Relaxed point defects in Y5Tl3O12 (P63mc)

Each is one defect in a periodic cell, named by the atoms that it adds and removes. Nearby atoms may have rearranged, and its site needn't be the most stable one. Unless it was free, the lattice is the bulk crystal's, which may come from another functional.

One O vacancy (O71Tl18Y30), relaxed in HSE06:
119
Lattice="0 0 12.4082 11.1432 6.4335 0 -11.1432 6.4335 0" pbc="T T T"
Y 0 0 0.039
Y -3.714 6.434 0.277
Y 3.714 6.434 0.277
O -3.712 2.143 0.864
O 3.712 2.143 0.864
O 0 8.58 0.864
O 0 2.123 0.998
O -5.701 5.303 0.993
O -1.742 5.278 0.993
O 1.742 5.278 0.993
O 5.701 5.303 0.993
O -9.305 5.372 0.998
O 9.305 5.372 0.998
O -3.7 8.719 0.993
O 3.7 8.719 0.993
O -3.714 6.434 2.669
O 3.714 6.434 2.669
Y -3.675 2.122 3.073
Y 3.675 2.122 3.073
Tl -1.841 5.329 3.124
Tl 1.841 5.329 3.124
Tl -5.608 5.364 3.124
Tl 5.608 5.364 3.124
Tl -3.694 8.608 3.124
Y 0 8.624 3.073
Tl 3.694 8.608 3.124
Tl 0 1.87 3.158
Tl -9.524 5.498 3.158
Tl 9.524 5.498 3.158
O -1.805 3.149 3.498
O 1.805 3.149 3.498
O -5.526 3.19 3.493
O 5.526 3.19 3.493
O -7.514 6.423 3.498
O 7.514 6.423 3.498
O 0 6.486 3.493
O -1.824 9.729 3.498
O 1.824 9.729 3.498
O -3.704 2.138 5.27
O 3.704 2.138 5.27
O -5.449 5.447 5.284
O -1.993 5.425 5.284
O 1.993 5.425 5.284
O 5.449 5.447 5.284
O -3.702 8.429 5.284
O 3.702 8.429 5.284
O 0 8.59 5.27
O 0 1.957 5.364
O -9.448 5.455 5.364
O 9.448 5.455 5.364
Y -5.538 3.197 6.002
Y -1.872 3.199 6.004
Y 1.872 3.199 6.004
Y 5.538 3.197 6.002
Y -7.437 6.455 6.004
Y 0 6.472 6.002
Y 7.437 6.455 6.004
Y -1.834 9.646 6.004
Y 1.834 9.646 6.004
Y 0 0 6.544
Y -3.714 6.434 6.454
Y 3.714 6.434 6.454
O -7.423 4.285 7.076
O 0 4.296 7.076
O 7.423 4.285 7.076
O -1.992 1.15 7.207
O 1.992 1.15 7.207
O -3.725 4.156 7.188
O 3.725 4.156 7.188
O -5.681 7.581 7.188
O -1.737 7.563 7.188
O 1.737 7.563 7.188
O 5.681 7.581 7.188
O 0 10.567 7.207
O 0 0 8.92
O -3.714 6.434 8.857
O 3.714 6.434 8.857
Tl -1.893 1.093 9.307
Tl 1.893 1.093 9.307
Y -7.429 4.289 9.282
Tl -3.725 4.291 9.329
Y 0 4.289 9.282
Tl 3.725 4.291 9.329
Y 7.429 4.289 9.282
Tl -5.565 7.514 9.329
Tl -1.854 7.496 9.329
Tl 1.854 7.496 9.329
Tl 5.565 7.514 9.329
Tl 0 10.681 9.307
O -5.602 3.235 9.743
O 5.602 3.235 9.743
O -1.843 3.255 9.719
O 1.843 3.255 9.719
O -7.403 6.402 9.719
O 0 6.398 9.743
O 7.403 6.402 9.719
O -1.898 9.643 9.719
O 1.898 9.643 9.719
O -1.755 1.013 11.447
O 1.755 1.013 11.447
O 0 10.841 11.447
O -7.457 4.305 11.507
O 0 4.257 11.507
O 7.457 4.305 11.507
O -3.72 4.446 11.51
O 3.72 4.446 11.51
O -5.433 7.432 11.51
O -1.99 7.422 11.51
O 1.99 7.422 11.51
O 5.433 7.432 11.51
Y -5.607 3.237 12.231
Y -1.847 3.233 12.229
Y 1.847 3.233 12.229
Y 5.607 3.237 12.231
Y -7.42 6.416 12.229
Y 0 6.393 12.231
Y 7.42 6.416 12.229
Y -1.876 9.651 12.229
Y 1.876 9.651 12.229
